Relaxed point defects in GeSb4Se7 (P-3m1)

Each is one defect in a periodic cell, named by the atoms that it adds and removes. Nearby atoms may have rearranged, and its site needn't be the most stable one. Unless it was free, the lattice is the bulk crystal's, which may come from another functional.

One Se vacancy (Ge7Sb28Se48, charge +2), loosely relaxed in r2SCAN+rVV10:
83
Lattice="8.0353 6.9587 0 10.0441 -3.4794 0 2.0088 3.4794 -22.5922" pbc="T T T"
Ge 14.075 3.449 -22.469
Ge 16.104 6.999 -22.498
Ge 12.048 6.998 -22.428
Se 9.901 1.085 -21.119
Se 4.032 4.797 -21.103
Se 10.147 8.046 -21.094
Se 8.014 4.644 -21
Se 12.052 4.65 -20.989
Se 16.064 4.635 -20.969
Se 14.046 8.12 -20.986
Sb 8.009 2.328 -19.078
Sb 6.036 5.805 -19.124
Sb 10.026 5.796 -19.096
Sb 14.049 5.799 -19.128
Sb 4.018 2.312 -18.983
Sb 12.041 2.359 -19.008
Sb 18.053 5.8 -19.008
Se 13.98 3.471 -17.554
Se 12.024 0.011 -17.5
Se 6.008 3.465 -17.528
Se 10.013 3.488 -17.532
Se 16.065 6.93 -17.546
Se 8.003 6.963 -17.545
Se 12.008 6.994 -17.538
Se 6.055 1.158 -14.728
Se 10.068 1.16 -14.731
Se 14.086 1.159 -14.724
Se 8.06 4.635 -14.73
Se 12.079 4.646 -14.728
Se 16.094 4.632 -14.732
Se 10.066 8.12 -14.722
Sb 4.023 2.322 -13.164
Sb 8.037 2.326 -13.177
Sb 12.059 2.321 -13.177
Sb 6.033 5.8 -13.17
Sb 10.049 5.803 -13.169
Sb 14.068 5.799 -13.17
Sb 18.083 5.799 -13.175
Se 8.036 -0.001 -11.295
Se 12.053 -0.002 -11.302
Se 6.027 3.474 -11.305
Se 10.05 3.482 -11.294
Se 14.062 3.47 -11.3
Se 8.034 6.958 -11.307
Se 12.053 6.952 -11.31
Sb 10.038 1.149 -9.43
Sb 2.009 1.154 -9.428
Sb 6.023 1.152 -9.428
Sb 14.062 1.154 -9.411
Sb 8.032 4.634 -9.433
Sb 12.052 4.636 -9.42
Sb 16.068 4.636 -9.432
Se 10.021 -1.169 -7.88
Se 3.991 2.294 -7.853
Se 7.992 2.318 -7.873
Se 12.028 2.319 -7.876
Se 6.007 5.795 -7.872
Se 10.016 5.793 -7.879
Se 14.063 5.811 -7.859
Se 12.08 -0.004 -5.113
Se 10.024 3.469 -5.119
Se 14.077 3.485 -5.143
Se 4.037 -0.214 -4.961
Se 5.884 3.586 -4.962
Se 8.066 6.959 -5.029
Se 8.25 0.131 -4.933
Sb 13.973 1.225 -3.627
Sb 12.046 4.516 -3.615
Sb 2.008 1.095 -3.466
Sb 10.156 1.217 -3.541
Sb 16.124 4.647 -3.468
Sb 8.006 4.686 -3.474
Sb 6.045 1.163 -3.313
Se 10.018 -1.194 -1.637
Se 6.04 -1.128 -1.611
Se 4.055 2.297 -1.599
Se 7.986 2.284 -1.605
Se 16.116 2.342 -1.622
Se 10.032 5.831 -1.633
Ge 8.018 6.953 -0.156
Ge 7.992 -0.02 -0.062
Ge 4.007 0.069 -0.055
Ge 6.061 3.431 -0.035

One Se vacancy (Ge7Sb28Se48, charge -2), loosely relaxed in r2SCAN+rVV10:
83
Lattice="8.0353 6.9587 0 10.0441 -3.4794 0 2.0088 3.4794 -22.5922" pbc="T T T"
Ge 8.035 6.959 -22.586
Se 10.041 1.157 -21.015
Se 4.007 4.637 -21.014
Se 8.031 4.639 -21.008
Se 12.04 4.644 -21.01
Se 16.062 4.625 -21.018
Se 10.039 8.11 -21.018
Se 14.055 8.118 -21.01
Sb 4.011 2.318 -19.108
Sb 8.028 2.317 -19.089
Sb 12.052 2.318 -19.114
Sb 6.019 5.802 -19.088
Sb 10.034 5.799 -19.092
Sb 14.063 5.795 -19.094
Sb 18.07 5.802 -19.127
Se 12.013 -0.004 -17.588
Se 5.995 3.465 -17.556
Se 10.006 3.475 -17.557
Se 14.03 3.479 -17.553
Se 16.052 6.943 -17.562
Se 7.99 6.952 -17.558
Se 12.033 6.953 -17.552
Se 3.977 4.568 -14.879
Se 10.008 8.112 -14.855
Se 10.108 1.149 -14.79
Se 6.158 1.127 -14.716
Se 8.012 4.642 -14.678
Se 12.074 4.597 -14.7
Se 16.05 4.647 -14.692
Sb 12.073 2.201 -13.391
Sb 3.596 2.501 -13.273
Sb 10.515 -0.939 -13.168
Sb 14.165 5.835 -13.183
Sb 7.855 2.337 -13.073
Sb 6.145 5.953 -13.118
Sb 10.072 5.647 -13.038
Se 8.002 6.959 -11.386
Se 8.066 0.022 -11.289
Se 5.991 3.452 -11.31
Se 10.099 3.498 -11.339
Se 11.987 6.948 -11.254
Se 14.095 3.487 -11.205
Sb 6.21 1.154 -9.533
Sb 15.948 4.498 -9.478
Sb 12 4.807 -9.543
Sb 13.636 0.956 -9.415
Sb 7.948 4.616 -9.415
Sb 10.467 0.974 -9.328
Sb 1.991 1.34 -9.222
Se 7.913 2.354 -7.892
Se 6.022 5.78 -7.916
Se 10.008 5.845 -7.9
Se 14.079 5.795 -7.923
Se 3.966 2.336 -7.805
Se 10.082 -1.078 -7.714
Se 12.088 2.322 -7.748
Se 4.057 0.003 -5.051
Se 10.065 3.48 -5.056
Se 8.065 6.955 -5.052
Se 8.068 0.014 -5.049
Se 12.093 0.003 -5.019
Se 6.051 3.49 -5.042
Se 14.107 3.485 -5.048
Sb 2.012 1.164 -3.489
Sb 6.037 1.161 -3.513
Sb 10.053 1.163 -3.493
Sb 14.072 1.155 -3.478
Sb 8.039 4.641 -3.507
Sb 12.065 4.642 -3.517
Sb 16.082 4.637 -3.514
Se 6.031 -1.164 -1.592
Se 10.056 -1.162 -1.588
Se 4.02 2.319 -1.589
Se 8.042 2.316 -1.592
Se 12.059 2.325 -1.585
Se 16.08 2.33 -1.585
Se 10.059 5.793 -1.593
Ge 0.006 0.005 0.001
Ge 4.018 -0.02 -0.005
Ge 8.034 0.013 0.001
Ge 12.049 -0.004 -0.01
Ge 10.045 3.481 -0.007
Ge 14.066 3.479 -0.02

One Se vacancy (Ge7Sb28Se48, charge -1, atomic moments summing to 0.5 μB), loosely relaxed in r2SCAN+rVV10:
83
Lattice="8.0353 6.9587 0 10.0441 -3.4794 0 2.0088 3.4794 -22.5922" pbc="T T T"
Ge 8.038 6.956 -22.588
Se 10.038 1.154 -21.012
Se 4.006 4.635 -21.013
Se 8.031 4.641 -21.007
Se 12.043 4.641 -21.01
Se 16.063 4.627 -21.014
Se 10.038 8.108 -21.018
Se 14.054 8.117 -21.013
Sb 4.009 2.315 -19.106
Sb 8.03 2.315 -19.099
Sb 12.048 2.319 -19.122
Sb 6.012 5.797 -19.101
Sb 10.03 5.8 -19.097
Sb 14.057 5.798 -19.111
Sb 18.064 5.799 -19.124
Se 12.015 -0.005 -17.591
Se 5.993 3.465 -17.559
Se 10.006 3.474 -17.564
Se 14.024 3.479 -17.567
Se 16.045 6.942 -17.571
Se 7.987 6.952 -17.563
Se 12.028 6.95 -17.554
Se 10.102 1.137 -14.767
Se 14.024 1.122 -14.827
Se 10.028 8.115 -14.819
Se 6.131 1.139 -14.714
Se 8.044 4.638 -14.682
Se 12.067 4.593 -14.675
Se 16.038 4.642 -14.682
Sb 12.057 2.168 -13.317
Sb 3.62 2.508 -13.224
Sb 14.14 5.833 -13.189
Sb 10.521 -0.929 -13.138
Sb 7.876 2.322 -13.128
Sb 10.08 5.673 -13.083
Sb 6.091 5.946 -13.133
Se 8.059 -0.014 -11.265
Se 6.005 3.462 -11.296
Se 10.07 3.507 -11.311
Se 7.996 6.942 -11.336
Se 14.073 3.492 -11.218
Se 12.019 6.981 -11.227
Sb 8.006 4.632 -9.571
Sb 6.158 1.124 -9.518
Sb 15.958 4.56 -9.487
Sb 12.006 4.794 -9.497
Sb 13.824 1.048 -9.377
Sb 10.284 1.025 -9.283
Sb 2.032 1.396 -9.297
Se 8.115 2.259 -7.961
Se 5.884 5.676 -7.982
Se 14.057 5.796 -7.902
Se 9.976 5.952 -7.95
Se 4.018 2.338 -7.796
Se 12.055 2.33 -7.767
Se 10.042 -1.135 -7.739
Se 10.075 3.497 -5.055
Se 4.057 -0.004 -5.039
Se 8.065 0.006 -5.037
Se 12.095 -0.003 -5.02
Se 6.076 3.474 -5.037
Se 14.107 3.482 -5.034
Se 8.045 6.942 -5.045
Sb 2.021 1.161 -3.494
Sb 6.043 1.158 -3.498
Sb 10.055 1.158 -3.497
Sb 14.075 1.155 -3.483
Sb 8.047 4.637 -3.502
Sb 12.065 4.639 -3.506
Sb 16.079 4.634 -3.498
Se 6.031 -1.165 -1.584
Se 10.056 -1.158 -1.59
Se 4.015 2.313 -1.596
Se 8.042 2.31 -1.587
Se 12.065 2.316 -1.592
Se 16.077 2.32 -1.589
Se 10.057 5.794 -1.587
Ge 0.003 0.003 -0.001
Ge 4.019 -0.013 -0.006
Ge 8.033 0.007 -0.002
Ge 12.049 -0.003 -0.01
Ge 10.048 3.481 -0.009
Ge 14.065 3.479 -0.018

One Sb vacancy (Ge7Sb27Se49, charge -3), relaxed in r2SCAN+rVV10:
83
Lattice="8.0353 6.9587 0 10.0441 -3.4794 0 2.0088 3.4794 -22.5922" pbc="T T T"
Ge 2.02 3.476 -22.552
Ge 14.054 3.466 -22.55
Ge 8.041 6.96 -22.578
Ge 5.9 3.481 -22.499
Ge 10.041 3.489 -22.545
Ge 12.106 6.858 -22.487
Ge 16.145 7.05 -22.501
Se 14.045 8.124 -21.069
Se 10.02 1.181 -21.027
Se 3.976 4.623 -21.044
Se 8.047 4.648 -21.038
Se 12.075 4.626 -21.03
Se 16.045 4.625 -21.03
Se 10.033 8.13 -21.044
Sb 8.081 2.357 -19.052
Sb 10.007 5.669 -19.052
Sb 5.912 5.886 -19.058
Sb 18.174 5.872 -19.069
Sb 3.928 2.349 -19.034
Sb 14.046 5.71 -19.048
Se 12.038 -0.015 -17.618
Se 9.967 3.479 -17.593
Se 14.057 3.523 -17.599
Se 7.984 6.949 -17.596
Se 16.099 7.005 -17.553
Se 5.94 3.49 -17.55
Se 12.028 6.904 -17.543
Se 10.079 1.171 -14.751
Se 14.081 1.167 -14.753
Se 6.053 1.163 -14.746
Se 12.077 4.631 -14.75
Se 8.048 4.652 -14.744
Se 16.108 4.657 -14.745
Se 10.065 8.105 -14.748
Sb 4.014 2.319 -13.197
Sb 8.043 2.327 -13.192
Sb 12.058 2.319 -13.195
Sb 6.033 5.799 -13.193
Sb 10.047 5.804 -13.195
Sb 14.069 5.801 -13.197
Sb 18.078 5.802 -13.196
Se 8.035 0.001 -11.306
Se 12.057 -0.001 -11.295
Se 6.021 3.482 -11.308
Se 10.043 3.474 -11.302
Se 14.063 3.485 -11.294
Se 8.031 6.959 -11.297
Se 12.054 6.959 -11.307
Sb 2.005 1.159 -9.409
Sb 6.021 1.156 -9.405
Sb 10.043 1.156 -9.411
Sb 14.051 1.159 -9.415
Sb 8.032 4.636 -9.412
Sb 12.049 4.636 -9.413
Sb 16.066 4.634 -9.412
Se 10.024 -1.165 -7.855
Se 3.991 2.315 -7.856
Se 8.01 2.31 -7.856
Se 12.026 2.319 -7.855
Se 6.003 5.795 -7.859
Se 10.018 5.792 -7.858
Se 14.028 5.798 -7.856
Se 6.076 3.468 -5.052
Se 8.084 6.937 -5.056
Se 4.041 -0.006 -5.034
Se 8.051 -0.022 -5.05
Se 12.087 0.022 -5.048
Se 10.083 3.482 -5.035
Se 14.087 3.482 -5.046
Sb 2.016 1.139 -3.462
Sb 14.064 1.149 -3.46
Sb 6.055 1.153 -3.459
Sb 10.077 1.159 -3.453
Sb 8.033 4.64 -3.471
Sb 12.068 4.634 -3.463
Sb 16.071 4.644 -3.471
Se 12.039 2.287 -1.657
Se 6.067 -1.167 -1.642
Se 10.043 -1.158 -1.629
Se 4.028 2.33 -1.641
Se 8.027 2.309 -1.632
Se 16.077 2.305 -1.627
Se 10.045 5.827 -1.641

One interstitial Se atom (Ge7Sb28Se50, charge -2), loosely relaxed in r2SCAN+rVV10:
85
Lattice="8.0353 6.9587 0 10.0441 -3.4794 0 2.0088 3.4794 -22.5922" pbc="T T T"
Ge 15.957 6.991 -22.576
Se 9.83 7.875 -21.516
Se 12.056 4.544 -21.166
Se 4.273 4.874 -21.225
Se 10.044 1.107 -21.127
Se 8.109 4.613 -21.124
Se 16.122 4.667 -21.147
Se 14.045 8.114 -21.083
Se 3.144 2.537 -19.472
Sb 8.019 2.203 -19.369
Sb 6.1 5.788 -19.334
Sb 10.174 5.774 -19.177
Sb 14.131 5.754 -19.214
Sb 12.104 2.084 -19.015
Sb 18.492 5.801 -18.953
Se 10.086 3.517 -17.781
Se 14.125 3.364 -17.693
Se 16.002 6.912 -17.729
Se 6.34 3.607 -17.59
Se 8.199 6.97 -17.607
Se 12.205 6.584 -17.434
Sb 3.967 2.382 -17.082
Se 11.371 0.431 -16.977
Se 8.04 4.728 -14.651
Se 16.055 4.718 -14.686
Se 14.024 1.249 -14.635
Se 6.015 1.255 -14.622
Se 12.036 4.648 -14.648
Se 10.01 8.198 -14.622
Se 9.895 1.336 -14.531
Sb 5.989 5.902 -13.147
Sb 9.981 5.876 -13.107
Sb 14.009 5.868 -13.128
Sb 17.987 5.892 -13.051
Sb 3.957 2.403 -13.048
Sb 7.976 2.427 -13.023
Sb 11.997 2.447 -13.038
Se 7.993 7.03 -11.266
Se 11.988 0.043 -11.213
Se 7.967 0.069 -11.239
Se 5.927 3.598 -11.159
Se 9.992 3.565 -11.181
Se 14.021 3.554 -11.244
Se 12.03 7.026 -11.232
Sb 1.972 1.228 -9.359
Sb 5.969 1.241 -9.364
Sb 14.014 1.235 -9.356
Sb 9.999 1.242 -9.316
Sb 7.975 4.715 -9.316
Sb 12.009 4.708 -9.321
Sb 16.026 4.708 -9.336
Se 9.99 -1.124 -7.792
Se 3.944 2.381 -7.798
Se 7.966 2.399 -7.787
Se 11.947 2.393 -7.774
Se 15.974 2.406 -7.773
Se 9.989 5.851 -7.783
Se 14.023 5.871 -7.792
Se 4.061 0.016 -5.177
Se 8.106 -0.014 -5.16
Se 12.105 -0.007 -5.181
Se 6.029 3.465 -5.195
Se 14.042 3.459 -5.156
Se 7.985 6.868 -5.197
Se 10.045 3.441 -5.139
Sb 14.016 1.121 -3.683
Sb 8.018 4.606 -3.673
Sb 2.032 1.09 -3.579
Sb 5.994 1.071 -3.629
Sb 10.035 1.107 -3.579
Sb 16.1 4.595 -3.566
Sb 12.077 4.551 -3.534
Se 3.916 2.199 -1.888
Se 6.031 -1.168 -1.782
Se 10.034 -1.229 -1.754
Se 12.091 2.387 -1.803
Se 8.085 2.235 -1.745
Se 16.085 2.325 -1.746
Se 10.039 5.801 -1.718
Ge 7.912 6.723 -0.262
Ge 6.036 3.351 -0.234
Ge 8.143 -0.129 -0.067
Ge 4.005 0.004 -0.126
Ge 9.957 3.311 -0.134
Ge 12.215 -0.019 -0.048

One interstitial Sb atom (Ge7Sb29Se49, charge +3), loosely relaxed in r2SCAN+rVV10:
85
Lattice="8.0353 6.9587 0 10.0441 -3.4794 0 2.0088 3.4794 -22.5922" pbc="T T T"
Se 4.004 4.622 -21.135
Se 8.018 4.614 -21.133
Se 12.03 4.622 -21.096
Se 16.032 4.624 -21.13
Se 10.055 8.127 -21.062
Se 14.04 8.081 -21.083
Se 10.036 1.148 -21.016
Sb 6.007 5.77 -19.591
Sb 3.892 2.271 -19.245
Sb 8.063 2.304 -19.2
Sb 11.967 2.264 -19.207
Sb 10.098 5.73 -19.236
Sb 18.022 5.846 -19.221
Sb 14.061 5.864 -19.209
Se 11.97 -0.026 -17.661
Se 10.021 3.446 -17.652
Se 5.985 3.468 -17.709
Se 14.029 3.474 -17.699
Se 8.045 6.941 -17.726
Se 11.999 6.942 -17.677
Se 16.023 6.969 -17.645
Sb 6.022 5.796 -16.17
Se 6.062 1.163 -14.64
Se 10.082 1.175 -14.601
Se 12.07 4.672 -14.629
Se 10.107 8.144 -14.62
Se 14.043 1.18 -14.53
Se 8.064 4.64 -14.55
Se 16.118 4.668 -14.538
Sb 4.053 2.277 -13.058
Sb 8.03 2.266 -13.056
Sb 14.036 5.838 -13.081
Sb 10.123 5.857 -13.068
Sb 10.133 -1.097 -13.032
Sb 11.998 2.389 -13.034
Sb 6.038 5.83 -12.687
Se 12.06 6.972 -11.255
Se 8.042 0.018 -11.185
Se 12.062 0.005 -11.201
Se 10.048 3.501 -11.173
Se 6.046 3.483 -11.142
Se 14.061 3.508 -11.141
Se 8.051 6.974 -11.139
Sb 10.057 1.169 -9.393
Sb 6.058 1.144 -9.26
Sb 2.028 1.202 -9.266
Sb 14.071 1.18 -9.274
Sb 8.05 4.644 -9.292
Sb 12.033 4.647 -9.255
Sb 16.085 4.659 -9.272
Se 10.071 -1.141 -7.761
Se 8.014 2.296 -7.774
Se 12.03 2.354 -7.767
Se 4.007 2.334 -7.733
Se 16.037 2.327 -7.744
Se 10.026 5.816 -7.733
Se 14.056 5.801 -7.72
Se 4.036 -0.008 -5.093
Se 8.082 -0.018 -5.085
Se 12.082 -0.011 -5.092
Se 6.054 3.463 -5.087
Se 10.061 3.455 -5.088
Se 14.083 3.466 -5.083
Se 8.071 6.947 -5.089
Sb 2.012 1.135 -3.577
Sb 10.034 1.13 -3.565
Sb 14.064 1.146 -3.559
Sb 8.051 4.624 -3.559
Sb 12.062 4.627 -3.56
Sb 6.036 1.153 -3.547
Sb 16.072 4.624 -3.533
Se 6.027 -1.183 -1.658
Se 10.033 -1.181 -1.646
Se 4.046 2.306 -1.641
Se 8.023 2.288 -1.647
Se 12.072 2.329 -1.629
Se 16.073 2.304 -1.645
Se 10.021 5.783 -1.643
Ge 5.996 3.44 -0.151
Ge 13.987 3.486 -0.159
Ge 3.996 -0.023 -0.132
Ge 8.088 0.019 -0.146
Ge 12.037 0.005 -0.119
Ge 8.016 6.89 -0.146
Ge 10.043 3.472 -0.036

One interstitial Ge atom (Ge8Sb28Se49, charge +4), relaxed in r2SCAN+rVV10:
85
Lattice="8.0353 6.9587 0 10.0441 -3.4794 0 2.0088 3.4794 -22.5922" pbc="T T T"
Se 4 4.609 -21.107
Se 12.037 4.619 -21.061
Se 10.023 8.127 -21.053
Se 10.004 1.154 -20.979
Se 7.997 4.617 -21.045
Se 14.005 8.094 -20.95
Se 16.088 4.663 -20.948
Sb 3.913 2.237 -19.279
Sb 8.2 2.26 -19.263
Sb 12.021 2.384 -19.274
Sb 6.09 5.776 -19.266
Sb 17.886 5.667 -19.234
Sb 14.004 6.001 -19.234
Sb 10.02 5.784 -19.095
Se 10.051 3.454 -17.619
Se 7.961 6.886 -17.604
Se 16.012 6.949 -17.649
Se 11.973 6.989 -17.593
Se 12.036 0.086 -17.517
Se 14.038 3.425 -17.546
Se 5.922 3.496 -17.545
Ge 3.976 4.639 -16.717
Se 6.028 1.114 -14.674
Se 10.045 1.222 -14.654
Se 12.081 4.631 -14.684
Se 16.183 4.647 -14.666
Se 8.069 4.666 -14.676
Se 10.1 8.128 -14.685
Se 14.11 1.156 -14.407
Sb 10.071 5.802 -13.178
Sb 8.015 2.326 -13.128
Sb 14.085 5.784 -13.138
Sb 18.12 5.847 -13.131
Sb 4.024 2.121 -12.993
Sb 11.916 2.42 -12.971
Sb 6.235 5.932 -12.983
Se 10.028 3.497 -11.27
Se 12.083 6.942 -11.275
Se 8.074 6.981 -11.266
Se 8.049 0.003 -11.222
Se 12.07 0.009 -11.173
Se 6.042 3.483 -11.157
Se 14.08 3.491 -11.167
Sb 10.071 1.144 -9.372
Sb 6.064 1.182 -9.383
Sb 14.075 1.162 -9.391
Sb 16.058 4.648 -9.361
Sb 2.048 1.194 -9.235
Sb 12.072 4.613 -9.231
Sb 8.011 4.651 -9.249
Se 10.059 -1.123 -7.785
Se 3.995 2.318 -7.778
Se 8.002 2.324 -7.795
Se 12.029 2.338 -7.77
Se 6.028 5.797 -7.785
Se 14.078 5.768 -7.781
Se 10.044 5.808 -7.716
Se 4.041 -0.004 -5.099
Se 8.054 -0.019 -5.126
Se 12.065 0 -5.111
Se 6.042 3.47 -5.11
Se 10.058 3.472 -5.099
Se 14.089 3.465 -5.114
Se 8.071 6.945 -5.128
Sb 10.046 1.137 -3.611
Sb 2.015 1.157 -3.617
Sb 6.017 1.154 -3.601
Sb 14.077 1.167 -3.587
Sb 8.052 4.645 -3.618
Sb 12.054 4.628 -3.55
Sb 16.047 4.632 -3.618
Se 6.039 -1.205 -1.633
Se 10.039 -1.158 -1.594
Se 4.021 2.293 -1.624
Se 8.029 2.316 -1.6
Se 12.046 2.321 -1.624
Se 16.036 2.307 -1.606
Se 10.042 5.779 -1.618
Ge 14.054 3.458 -0.236
Ge 11.903 -0.07 -0.123
Ge 8.052 0.045 -0.103
Ge 4.023 0.111 -0.1
Ge 6.031 3.45 -0.146
Ge 9.998 3.479 -0.12
Ge 8.111 6.889 -0.085

One interstitial Ge atom (Ge8Sb28Se49, charge +2), relaxed in r2SCAN+rVV10:
85
Lattice="8.0353 6.9587 0 10.0441 -3.4794 0 2.0088 3.4794 -22.5922" pbc="T T T"
Se 3.999 4.615 -21.111
Se 8.035 4.616 -21.11
Se 12.034 4.626 -21.072
Se 16.036 4.642 -21.108
Se 14.043 8.089 -21.061
Se 10.039 1.15 -21.01
Se 10.051 8.126 -21.038
Sb 6.016 5.772 -19.489
Sb 3.926 2.29 -19.206
Sb 8.054 2.311 -19.176
Sb 11.987 2.281 -19.185
Sb 10.075 5.757 -19.193
Sb 14.058 5.84 -19.177
Sb 18.038 5.828 -19.188
Se 14.071 3.448 -17.679
Se 5.99 3.519 -17.686
Se 7.991 6.917 -17.701
Se 11.981 -0.02 -17.635
Se 10.022 3.452 -17.626
Se 12.001 6.949 -17.641
Se 16.023 6.967 -17.623
Ge 5.999 5.806 -16.156
Se 6.059 1.162 -14.662
Se 12.069 4.663 -14.661
Se 10.094 8.136 -14.652
Se 10.08 1.167 -14.643
Se 14.096 1.199 -14.573
Se 16.108 4.618 -14.581
Se 8.02 4.665 -14.592
Sb 4.036 2.283 -13.085
Sb 8.035 2.293 -13.098
Sb 12.016 2.366 -13.082
Sb 10.1 5.84 -13.104
Sb 14.041 5.828 -13.108
Sb 18.143 5.844 -13.073
Sb 6.035 5.825 -12.786
Se 12.054 6.969 -11.274
Se 8.04 0.016 -11.216
Se 12.054 -0.002 -11.234
Se 6.041 3.467 -11.176
Se 10.05 3.496 -11.209
Se 14.049 3.502 -11.17
Se 8.058 6.976 -11.171
Sb 10.053 1.163 -9.4
Sb 6.045 1.144 -9.293
Sb 2.019 1.183 -9.299
Sb 14.068 1.169 -9.309
Sb 8.048 4.639 -9.326
Sb 12.039 4.645 -9.297
Sb 16.079 4.652 -9.312
Se 10.059 -1.146 -7.788
Se 4.005 2.328 -7.76
Se 8.014 2.295 -7.799
Se 12.031 2.347 -7.793
Se 16.035 2.323 -7.78
Se 10.019 5.813 -7.762
Se 14.05 5.792 -7.753
Se 4.044 -0.009 -5.078
Se 8.079 -0.011 -5.067
Se 12.079 -0.011 -5.08
Se 6.059 3.471 -5.072
Se 10.064 3.46 -5.072
Se 14.087 3.469 -5.065
Se 8.075 6.949 -5.072
Sb 2.015 1.145 -3.557
Sb 10.043 1.136 -3.548
Sb 6.038 1.157 -3.527
Sb 14.067 1.151 -3.537
Sb 8.05 4.627 -3.539
Sb 12.066 4.634 -3.54
Sb 16.079 4.627 -3.515
Se 6.033 -1.175 -1.648
Se 10.041 -1.182 -1.635
Se 4.041 2.309 -1.624
Se 8.028 2.294 -1.633
Se 12.069 2.327 -1.614
Se 16.069 2.307 -1.637
Se 10.031 5.785 -1.627
Ge 4.002 -0.019 -0.1
Ge 8.081 0.014 -0.106
Ge 12.04 0.011 -0.076
Ge 5.998 3.445 -0.119
Ge 14.003 3.479 -0.124
Ge 8.026 6.911 -0.1
Ge 10.043 3.483 -0.019

One interstitial Ge atom (Ge8Sb28Se49, charge +3, atomic moments summing to 0.6 μB), loosely relaxed in r2SCAN+rVV10:
85
Lattice="8.0353 6.9587 0 10.0441 -3.4794 0 2.0088 3.4794 -22.5922" pbc="T T T"
Se 4.008 4.626 -21.15
Se 10.007 1.16 -21.074
Se 8.003 4.623 -21.095
Se 12.017 4.621 -21.105
Se 10.013 8.114 -21.101
Se 16.079 4.654 -21.033
Se 14.017 8.107 -21.046
Sb 3.942 2.236 -19.342
Sb 8.132 2.274 -19.265
Sb 11.998 2.366 -19.342
Sb 17.944 5.706 -19.263
Sb 6.071 5.793 -19.335
Sb 14.02 5.921 -19.283
Sb 10.018 5.784 -19.166
Se 10.036 3.447 -17.685
Se 7.958 6.926 -17.688
Se 15.997 6.938 -17.712
Se 11.996 6.983 -17.685
Se 11.986 0.032 -17.626
Se 5.959 3.485 -17.634
Se 14.01 3.476 -17.643
Ge 3.965 4.634 -16.711
Se 6.038 1.133 -14.602
Se 10.065 1.213 -14.596
Se 12.086 4.631 -14.612
Se 16.169 4.646 -14.595
Se 8.071 4.674 -14.606
Se 10.111 8.132 -14.609
Se 14.125 1.174 -14.365
Sb 8.02 2.327 -13.071
Sb 10.075 5.802 -13.116
Sb 14.099 5.783 -13.078
Sb 18.122 5.855 -13.077
Sb 4.034 2.152 -12.929
Sb 11.937 2.409 -12.916
Sb 6.221 5.919 -12.911
Se 8.052 0.007 -11.174
Se 10.04 3.494 -11.197
Se 12.082 6.947 -11.203
Se 8.075 6.983 -11.195
Se 12.068 0.009 -11.134
Se 6.049 3.487 -11.126
Se 14.081 3.495 -11.126
Sb 10.062 1.147 -9.322
Sb 6.063 1.175 -9.328
Sb 14.073 1.164 -9.331
Sb 16.071 4.65 -9.312
Sb 2.048 1.188 -9.232
Sb 8.02 4.65 -9.243
Sb 12.08 4.616 -9.23
Se 10.053 -1.138 -7.751
Se 8.012 2.326 -7.758
Se 3.998 2.32 -7.746
Se 12.035 2.335 -7.739
Se 6.026 5.8 -7.75
Se 10.039 5.81 -7.717
Se 14.071 5.786 -7.748
Se 4.041 -0.003 -5.092
Se 8.057 -0.011 -5.112
Se 12.074 -0.007 -5.098
Se 6.046 3.467 -5.096
Se 10.05 3.473 -5.094
Se 14.089 3.467 -5.104
Se 8.061 6.947 -5.107
Sb 2.009 1.147 -3.589
Sb 10.042 1.139 -3.598
Sb 6.02 1.151 -3.585
Sb 14.066 1.156 -3.579
Sb 8.044 4.636 -3.592
Sb 12.048 4.629 -3.561
Sb 16.055 4.63 -3.604
Se 6.024 -1.192 -1.666
Se 4.019 2.296 -1.664
Se 8.026 2.314 -1.651
Se 12.047 2.319 -1.658
Se 10.04 -1.157 -1.641
Se 16.046 2.311 -1.64
Se 10.037 5.782 -1.649
Ge 11.973 -0.054 -0.163
Ge 8.038 0.013 -0.152
Ge 6.022 3.445 -0.165
Ge 10.006 3.472 -0.161
Ge 14.06 3.463 -0.236
Ge 4.011 0.043 -0.115
Ge 8.047 6.927 -0.108
